Relaxed surfaces of GaLiMgCr6C3 (Ama2)

Miller indices refer to the conventional cell with roughly a = 13.2 Å, b = 5.0 Å, c = 8.7 Å. A slab's termination, or an adsorbate's site, needn't be the most stable one. Unless it was free, the lattice is the bulk crystal's, which may come from another functional.

A (100) slab (6 C, 12 Cr, 2 Ga, 2 Li and 2 Mg atoms, net moment 0.8 μB), relaxed in r2SCAN with the first 9 atoms held:
24
Lattice="5.0273 0 0 -2.5272 4.3459 0 0 0 25.4757" pbc="T T F"
Mg 3.368 0.025 11.615
Ga 0.861 1.51 11.615
Li -1.691 2.917 11.615
Cr 1.663 0.039 13.904
Cr -0.799 1.456 13.912
Cr 1.657 2.871 13.861
C 0 0 14.965
C 2.551 1.424 14.965
C -0.048 2.92 14.965
Cr 3.315 2.886 7.147
Cr 0.827 4.31 7.142
Cr 0.845 1.46 7.219
C 2.521 1.434 8.307
C -0.028 2.899 8.306
C 2.489 4.326 8.279
Cr 1.662 0.007 9.319
Cr 4.193 1.434 9.304
Cr 1.65 2.88 9.368
Cr 3.296 2.879 16
Cr 0.835 4.295 15.98
Cr 0.842 1.452 16.082
Ga 1.68 2.977 18.061
Mg 4.149 1.474 18.317
Li 1.673 0.017 18.413
